Relaxed structures: P63/mmc Cd(0001) on Ima2 Ca2Ga2O5(010)

10 cells of Cd(0001) on 1 of Ca2Ga2O5(010), with [1-100] along [001]; the film is strained by +3.5% and −2.2% in the plane and −1.6% along its normal. The learned potential PET-MAD placed the film on the substrate, for up to three pairs of terminations. DFT then relaxed up to 6 Å on each side of the interface, with the rest of the substrate held and the rest of the film rigid, and the same atoms of each slab alone.

The interface (Ca28Cd50Ga28O70), relaxed in r2SCAN+rVV10:
176
Lattice="5.3456 0 0 0 14.5744 0 0 0 46.08" pbc="T T F"
O 4.321 14.499 6.998
O 0.966 7.349 7.064
O 0.661 10.903 7.385
O 2.605 2.127 7.612
O 2.974 5.313 7.699
Ca 0.232 1.568 7.851
Ga 2.335 10.752 7.886
Ca 5.219 5.728 8.029
Ga 3.002 0.343 8.139
Ga 2.431 7.142 8.143
Ca 5.245 8.951 8.178
Ca 5.266 12.844 8.18
O 2.944 9.092 8.281
Ga 2.473 3.733 8.459
O 3.184 12.1 8.631
O 0.593 3.687 8.771
O 1.438 0.03 9.117
O 4.076 7.094 9.492
O 4.079 0.369 9.69
O 1.45 6.929 9.712
O 3.296 3.6 10.154
Ga 5.17 3.606 10.489
O 0.281 9.372 10.459
O 0.256 12.562 10.527
Ca 2.694 8.796 10.713
Ca 2.703 12.98 10.653
Ga 0.06 7.274 10.907
Ga 0.077 14.538 10.923
Ca 2.679 1.587 11.102
Ca 2.76 5.681 11.088
O 0.342 2.029 11.26
O 0.127 5.17 11.348
Ga 5.182 10.939 11.283
O 3.311 10.913 11.597
O 1.402 7.5 12.326
O 4.075 7.5 12.274
O 1.402 14.361 12.326
O 4.075 14.361 12.274
O 0.63 10.931 13.006
O 2.922 2.052 13.299
O 2.922 5.235 13.299
Ga 2.505 10.931 13.303
Ca 0.016 1.56 13.544
Ca 0.016 5.727 13.544
Ga 2.751 0 13.692
Ga 2.751 7.287 13.692
Ca 0.016 8.848 13.84
Ca 0.016 13.014 13.84
Ga 2.505 3.644 14.082
O 2.922 9.339 14.086
O 2.922 12.522 14.086
O 0.63 3.644 14.379
O 1.402 0.213 15.059
O 4.075 0.213 15.111
O 1.402 7.074 15.059
O 4.075 7.074 15.111
O 3.303 3.644 15.791
Ga 5.178 3.644 16.088
O 0.249 9.339 16.084
O 0.249 12.522 16.084
Ca 2.688 8.848 16.329
Ca 2.688 13.014 16.329
Ga 0.078 0 16.477
Ga 0.078 7.287 16.477
Ca 2.688 1.56 16.626
Ca 2.688 5.727 16.626
O 0.249 2.052 16.871
O 0.249 5.235 16.871
Ga 5.178 10.931 16.867
O 3.303 10.931 17.164
O 4.075 7.5 17.844
O 4.075 14.361 17.844
O 1.402 7.5 17.896
O 1.402 14.361 17.896
O 0.63 10.931 18.576
O 2.922 2.052 18.869
O 2.922 5.235 18.869
Ga 2.505 10.931 18.873
Ca 0.016 1.56 19.114
Ca 0.016 5.727 19.114
Ga 2.751 0 19.263
Ga 2.751 7.287 19.263
Ca 0.016 8.848 19.411
Ca 0.016 13.014 19.411
Ga 2.505 3.644 19.652
O 2.922 9.339 19.656
O 2.922 12.522 19.656
O 0.63 3.644 19.949
O 1.371 0.217 20.574
O 4.133 7.068 20.595
O 4.049 0.216 20.708
O 1.456 7.09 20.729
O 3.311 3.623 21.346
Ga 5.179 3.65 21.643
O 0.191 12.482 21.634
O 0.285 9.316 21.704
Ca 2.653 8.917 21.893
Ca 2.742 12.986 21.867
Ga 0.072 0.011 22.026
Ga 0.051 7.264 22.056
Ca 2.681 1.561 22.229
Ca 2.696 5.67 22.155
O 0.27 2.076 22.427
O 0.206 5.256 22.428
Ga 5.203 10.912 22.483
O 3.337 10.948 22.82
O 3.948 7.546 23.217
O 1.465 14.288 23.255
O 4.112 14.412 23.48
O 1.271 7.442 23.842
O 0.691 10.948 24.181
O 2.857 5.124 24.387
O 2.935 1.957 24.577
Ga 2.557 11.039 24.555
Ca 5.282 1.726 24.669
Ca 0.012 5.457 24.735
Ga 2.881 7.09 24.703
Ga 2.547 0.004 24.758
Ca 5.312 13.017 24.882
Ca 5.278 8.887 25.104
O 2.987 12.701 25.263
O 3.044 9.521 25.395
Ga 2.547 3.591 25.543
O 0.687 3.556 25.628
O 1.031 0.139 25.853
O 4.206 7.057 25.943
Cd 3.222 9.932 27.746
Cd 3.27 12.832 27.86
Cd 0.687 2.749 27.99
Cd 3.441 4.109 28.012
Cd 3.372 7.017 28.049
Cd 0.658 14.365 28.04
Cd 0.558 11.396 28.24
Cd 3.377 1.169 28.288
Cd 0.744 5.61 28.498
Cd 0.707 8.504 28.48
Cd 1.409 1.228 30.788
Cd 4.023 8.525 30.829
Cd 4.043 5.596 30.863
Cd 4.068 11.445 30.94
Cd 1.435 12.916 30.85
Cd 4.095 2.687 30.952
Cd 1.432 4.107 31.035
Cd 1.404 10.005 31.066
Cd 4.109 14.344 31.122
Cd 1.399 7.057 31.184
Cd 3.285 1.227 33.733
Cd 0.612 2.684 33.733
Cd 3.285 4.141 33.733
Cd 0.612 5.599 33.733
Cd 3.285 7.056 33.733
Cd 0.612 8.514 33.733
Cd 3.285 9.971 33.733
Cd 0.612 11.429 33.733
Cd 3.285 12.886 33.733
Cd 0.612 14.344 33.733
Cd 1.445 1.228 36.419
Cd 4.118 2.686 36.419
Cd 1.445 4.143 36.419
Cd 4.118 5.601 36.419
Cd 1.445 7.058 36.419
Cd 4.118 8.516 36.419
Cd 1.445 9.973 36.419
Cd 4.118 11.43 36.419
Cd 1.445 12.888 36.419
Cd 4.118 14.345 36.419
Cd 3.287 1.233 39.198
Cd 0.615 2.69 39.198
Cd 3.287 4.147 39.198
Cd 0.615 5.605 39.198
Cd 3.287 7.062 39.198
Cd 0.615 8.52 39.198
Cd 3.287 9.977 39.198
Cd 0.615 11.435 39.198
Cd 3.287 12.892 39.198
Cd 0.615 14.35 39.198

The strained slab of P63/mmc Cd(0001) alone (Cd50), relaxed in r2SCAN+rVV10:
50
Lattice="5.3456 0 0 0 14.5744 0 0 0 24" pbc="T T F"
Cd 3.239 1.239 6.539
Cd 0.566 2.696 6.539
Cd 3.239 4.154 6.539
Cd 0.566 5.611 6.539
Cd 3.239 7.069 6.539
Cd 0.566 8.526 6.539
Cd 3.239 9.984 6.539
Cd 0.566 11.441 6.539
Cd 3.239 12.899 6.539
Cd 0.566 14.356 6.539
Cd 1.397 1.237 9.318
Cd 4.07 2.694 9.318
Cd 1.397 4.152 9.318
Cd 4.07 5.609 9.318
Cd 1.397 7.067 9.318
Cd 4.07 8.524 9.318
Cd 1.397 9.982 9.318
Cd 4.07 11.439 9.318
Cd 1.397 12.896 9.318
Cd 4.07 14.354 9.318
Cd 3.236 1.235 11.996
Cd 0.564 2.692 11.996
Cd 3.236 4.149 11.996
Cd 0.564 5.607 11.996
Cd 3.236 7.064 11.996
Cd 0.564 8.522 11.996
Cd 3.236 9.979 11.996
Cd 0.564 11.437 11.996
Cd 3.236 12.894 11.996
Cd 0.564 14.352 11.996
Cd 1.396 1.236 14.682
Cd 4.069 2.694 14.682
Cd 1.396 4.151 14.682
Cd 4.069 5.609 14.682
Cd 1.396 7.066 14.682
Cd 4.069 8.524 14.682
Cd 1.396 9.981 14.682
Cd 4.069 11.438 14.682
Cd 1.396 12.896 14.682
Cd 4.069 14.353 14.682
Cd 3.239 1.241 17.461
Cd 0.566 2.698 17.461
Cd 3.239 4.155 17.461
Cd 0.566 5.613 17.461
Cd 3.239 7.07 17.461
Cd 0.566 8.528 17.461
Cd 3.239 9.985 17.461
Cd 0.566 11.443 17.461
Cd 3.239 12.9 17.461
Cd 0.566 14.358 17.461

The interface (Ca28Cd50Ga28O70), relaxed in r2SCAN+rVV10:
176
Lattice="5.3456 0 0 0 14.5744 0 0 0 46.08" pbc="T T F"
O 1.135 7.356 7.087
O 1.134 14.507 7.088
O 0.627 10.93 7.49
O 3.067 2.041 7.717
O 3.063 5.251 7.714
Ga 2.344 10.927 7.905
Ca 5.335 1.585 8.02
Ca 5.335 5.705 8.013
Ga 2.546 0.203 8.198
Ga 2.546 7.092 8.199
Ca 5.325 8.951 8.211
Ca 5.324 12.91 8.21
Ga 2.588 3.647 8.45
O 3.025 9.343 8.409
O 3.023 12.51 8.41
O 0.711 3.646 8.796
O 4.104 0.163 9.406
O 4.104 7.12 9.409
O 1.469 0.322 9.723
O 1.469 6.966 9.723
O 3.329 3.645 10.186
Ga 5.196 3.645 10.508
O 0.266 9.338 10.514
O 0.263 12.525 10.514
Ca 2.705 8.831 10.721
Ca 2.707 13.031 10.718
Ga 0.074 7.301 10.929
Ga 0.074 14.561 10.931
Ca 2.735 1.608 11.114
Ca 2.733 5.681 11.114
O 0.163 2.063 11.332
O 0.165 5.223 11.335
Ga 5.187 10.931 11.304
O 3.307 10.931 11.603
O 1.402 7.5 12.346
O 4.075 7.5 12.293
O 1.402 14.361 12.346
O 4.075 14.361 12.293
O 0.63 10.931 13.025
O 2.922 2.052 13.319
O 2.922 5.235 13.319
Ga 2.505 10.931 13.323
Ca 0.016 1.56 13.564
Ca 0.016 5.727 13.564
Ga 2.751 0 13.712
Ga 2.751 7.287 13.712
Ca 0.016 8.848 13.86
Ca 0.016 13.014 13.86
Ga 2.505 3.644 14.101
O 2.922 9.339 14.106
O 2.922 12.522 14.106
O 0.63 3.644 14.399
O 1.402 0.213 15.078
O 4.075 0.213 15.131
O 1.402 7.074 15.078
O 4.075 7.074 15.131
O 3.303 3.644 15.81
Ga 5.178 3.644 16.108
O 0.249 9.339 16.104
O 0.249 12.522 16.104
Ca 2.688 8.848 16.349
Ca 2.688 13.014 16.349
Ga 0.078 0 16.497
Ga 0.078 7.287 16.497
Ca 2.688 1.56 16.645
Ca 2.688 5.727 16.645
O 0.249 2.052 16.891
O 0.249 5.235 16.891
Ga 5.178 10.931 16.887
O 3.303 10.931 17.184
O 1.402 7.5 17.916
O 4.075 7.5 17.863
O 1.402 14.361 17.916
O 4.075 14.361 17.863
O 0.63 10.931 18.596
O 2.922 2.052 18.889
O 2.922 5.235 18.889
Ga 2.505 10.931 18.893
Ca 0.016 1.56 19.134
Ca 0.016 5.727 19.134
Ga 2.751 0 19.282
Ga 2.751 7.287 19.282
Ca 0.016 8.848 19.43
Ca 0.016 13.014 19.43
Ga 2.505 3.644 19.672
O 2.922 9.339 19.676
O 2.922 12.522 19.676
O 0.63 3.644 19.969
O 1.375 0.23 20.595
O 1.375 7.057 20.595
O 4.046 0.213 20.753
O 4.046 7.074 20.753
O 3.312 3.643 21.378
Ga 5.186 3.643 21.67
O 0.2 9.337 21.663
O 0.199 12.524 21.664
Ca 2.758 8.879 21.894
Ca 2.759 12.982 21.895
Ga 0.09 0.04 22.057
Ga 0.091 7.247 22.056
Ca 2.694 1.58 22.254
Ca 2.694 5.706 22.252
O 0.258 2.059 22.464
O 0.259 5.227 22.462
Ga 5.235 10.93 22.456
O 3.381 10.93 22.838
O 1.493 7.572 23.286
O 1.492 14.287 23.287
O 4.141 7.45 23.561
O 4.141 14.41 23.562
O 0.766 10.929 24.149
O 2.945 2.002 24.577
O 2.947 5.282 24.576
Ga 2.623 10.929 24.566
Ca 5.32 1.745 24.749
Ca 5.319 5.54 24.745
Ga 2.603 0.003 24.777
Ga 2.604 7.281 24.775
Ca 0.041 8.864 24.872
Ca 0.041 12.995 24.87
O 3.062 9.285 25.291
O 3.064 12.571 25.291
Ga 2.522 3.643 25.532
O 0.691 3.645 25.561
O 1.129 0.093 25.913
O 1.128 7.188 25.909
Cd 3.418 9.448 27.758
Cd 3.421 12.382 27.756
Cd 3.684 3.624 27.914
Cd 0.836 7.97 28.045
Cd 0.839 13.856 28.043
Cd 0.732 10.915 28.122
Cd 3.563 0.696 28.3
Cd 0.914 2.171 28.333
Cd 0.912 5.076 28.313
Cd 3.561 6.557 28.295
Cd 2.726 10.91 30.746
Cd 2.697 2.172 30.922
Cd 5.33 3.625 30.941
Cd 2.696 5.075 30.912
Cd 0.02 9.457 30.908
Cd 0.02 12.363 30.913
Cd 0.018 0.685 31.023
Cd 0.019 6.561 31.021
Cd 2.683 8.022 30.967
Cd 2.682 13.798 30.965
Cd 3.498 0.708 33.691
Cd 0.826 2.166 33.691
Cd 3.498 3.623 33.691
Cd 0.826 5.08 33.691
Cd 3.498 6.538 33.691
Cd 0.826 7.995 33.691
Cd 3.498 9.453 33.691
Cd 0.826 10.91 33.691
Cd 3.498 12.368 33.691
Cd 0.826 13.825 33.691
Cd 5.338 0.71 36.377
Cd 2.666 2.167 36.377
Cd 5.338 3.625 36.377
Cd 2.666 5.082 36.377
Cd 5.338 6.54 36.377
Cd 2.666 7.997 36.377
Cd 5.338 9.454 36.377
Cd 2.666 10.912 36.377
Cd 5.338 12.369 36.377
Cd 2.666 13.827 36.377
Cd 3.496 0.714 39.156
Cd 0.823 2.172 39.156
Cd 3.496 3.629 39.156
Cd 0.823 5.086 39.156
Cd 3.496 6.544 39.156
Cd 0.823 8.001 39.156
Cd 3.496 9.459 39.156
Cd 0.823 10.916 39.156
Cd 3.496 12.374 39.156
Cd 0.823 13.831 39.156

The interface (Ca28Cd50Ga28O70), relaxed in r2SCAN+rVV10:
176
Lattice="5.3456 0 0 0 14.5744 0 0 0 46.08" pbc="T T F"
O 4.294 7.371 7.037
O 4.292 14.496 7.037
O 0.68 10.931 7.432
O 2.547 2.04 7.71
O 2.545 5.252 7.709
Ca 0.135 1.558 7.913
Ca 0.135 5.734 7.915
Ga 2.343 10.93 8.021
Ga 2.946 0.212 8.213
Ga 2.948 7.081 8.214
Ca 5.263 8.989 8.221
Ca 5.263 12.876 8.218
Ga 2.386 3.646 8.528
O 3.023 9.388 8.579
O 3.023 12.471 8.579
O 0.476 3.645 8.804
O 1.366 0.091 9.289
O 1.368 7.196 9.294
O 4.041 0.398 9.736
O 4.044 6.891 9.736
O 3.253 3.644 10.217
Ga 5.131 3.643 10.53
O 0.219 9.327 10.547
O 0.214 12.536 10.545
Ca 2.695 8.833 10.762
Ca 2.697 13.03 10.761
Ga 0.078 7.297 10.923
Ga 0.078 14.568 10.923
Ca 2.647 1.607 11.121
Ca 2.647 5.682 11.12
O 0.302 2.079 11.33
O 0.3 5.208 11.331
Ga 5.162 10.932 11.321
O 3.288 10.931 11.617
O 1.402 7.5 12.349
O 4.075 7.5 12.296
O 1.402 14.361 12.349
O 4.075 14.361 12.296
O 0.63 10.931 13.028
O 2.922 2.052 13.321
O 2.922 5.235 13.321
Ga 2.505 10.931 13.326
Ca 0.016 1.56 13.567
Ca 0.016 5.727 13.567
Ga 2.751 0 13.715
Ga 2.751 7.287 13.715
Ca 0.016 8.848 13.863
Ca 0.016 13.014 13.863
Ga 2.505 3.644 14.104
O 2.922 9.339 14.108
O 2.922 12.522 14.108
O 0.63 3.644 14.402
O 1.402 0.213 15.081
O 4.075 0.213 15.134
O 1.402 7.074 15.081
O 4.075 7.074 15.134
O 3.303 3.644 15.813
Ga 5.178 3.644 16.111
O 0.249 9.339 16.106
O 0.249 12.522 16.106
Ca 2.688 8.848 16.352
Ca 2.688 13.014 16.352
Ga 0.078 0 16.5
Ga 0.078 7.287 16.5
Ca 2.688 1.56 16.648
Ca 2.688 5.727 16.648
O 0.249 2.052 16.893
O 0.249 5.235 16.893
Ga 5.178 10.931 16.889
O 3.303 10.931 17.187
O 1.402 7.5 17.919
O 4.075 7.5 17.866
O 1.402 14.361 17.919
O 4.075 14.361 17.866
O 0.63 10.931 18.598
O 2.922 2.052 18.892
O 2.922 5.235 18.892
Ga 2.505 10.931 18.896
Ca 0.016 1.56 19.137
Ca 0.016 5.727 19.137
Ga 2.751 0 19.285
Ga 2.751 7.287 19.285
Ca 0.016 8.848 19.433
Ca 0.016 13.014 19.433
Ga 2.505 3.644 19.674
O 2.922 9.339 19.678
O 2.922 12.522 19.678
O 0.63 3.644 19.972
O 4.122 0.213 20.623
O 4.127 7.07 20.619
O 1.445 0.194 20.722
O 1.446 7.085 20.735
O 3.294 3.642 21.37
Ga 5.162 3.648 21.657
O 0.278 9.344 21.692
O 0.278 12.509 21.695
Ca 2.64 8.894 21.888
Ca 2.647 12.97 21.892
Ga 0.058 0.014 22.055
Ga 0.052 7.265 22.072
Ca 2.678 1.594 22.218
Ca 2.679 5.687 22.223
O 0.207 2.044 22.416
O 0.193 5.241 22.45
Ga 5.162 10.924 22.478
O 3.293 10.931 22.786
O 3.957 7.567 23.232
O 3.982 14.3 23.246
O 1.279 14.427 23.72
O 1.262 7.438 23.767
O 0.593 10.924 24.192
O 2.88 2.059 24.453
O 2.838 5.205 24.452
Ga 2.473 10.932 24.506
Ga 2.864 0.021 24.741
Ca 5.311 1.738 24.678
Ca 5.324 5.482 24.747
Ga 2.867 7.252 24.735
Ca 5.304 12.995 25.009
Ca 5.294 8.864 25.064
O 2.84 12.571 25.231
O 2.872 9.327 25.273
Ga 2.526 3.629 25.495
O 0.669 3.575 25.63
O 4.233 0.17 25.992
O 4.231 7.088 25.963
Cd 3.124 9.696 27.749
Cd 3.087 12.565 27.702
Cd 3.338 1.029 27.924
Cd 0.735 2.526 27.993
Cd 3.471 3.916 27.996
Cd 3.347 6.778 28.028
Cd 0.387 11.193 28.176
Cd 0.69 14.184 28.259
Cd 0.649 8.275 28.446
Cd 0.716 5.389 28.466
Cd 3.94 14.034 30.472
Cd 4.029 2.361 30.823
Cd 3.956 8.255 30.757
Cd 1.381 3.808 30.916
Cd 4.01 5.308 30.908
Cd 1.325 9.722 31.027
Cd 3.976 11.173 30.996
Cd 1.317 12.617 30.98
Cd 1.338 0.926 31.13
Cd 1.361 6.776 31.159
Cd 3.231 0.946 33.709
Cd 0.558 2.403 33.709
Cd 3.231 3.861 33.709
Cd 0.558 5.318 33.709
Cd 3.231 6.775 33.709
Cd 0.558 8.233 33.709
Cd 3.231 9.69 33.709
Cd 0.558 11.148 33.709
Cd 3.231 12.605 33.709
Cd 0.558 14.063 33.709
Cd 1.391 0.947 36.395
Cd 4.063 2.405 36.395
Cd 1.391 3.862 36.395
Cd 4.063 5.32 36.395
Cd 1.391 6.777 36.395
Cd 4.063 8.235 36.395
Cd 1.391 9.692 36.395
Cd 4.063 11.149 36.395
Cd 1.391 12.607 36.395
Cd 4.063 14.064 36.395
Cd 3.233 0.952 39.174
Cd 0.56 2.409 39.174
Cd 3.233 3.866 39.174
Cd 0.56 5.324 39.174
Cd 3.233 6.781 39.174
Cd 0.56 8.239 39.174
Cd 3.233 9.696 39.174
Cd 0.56 11.154 39.174
Cd 3.233 12.611 39.174
Cd 0.56 14.069 39.174
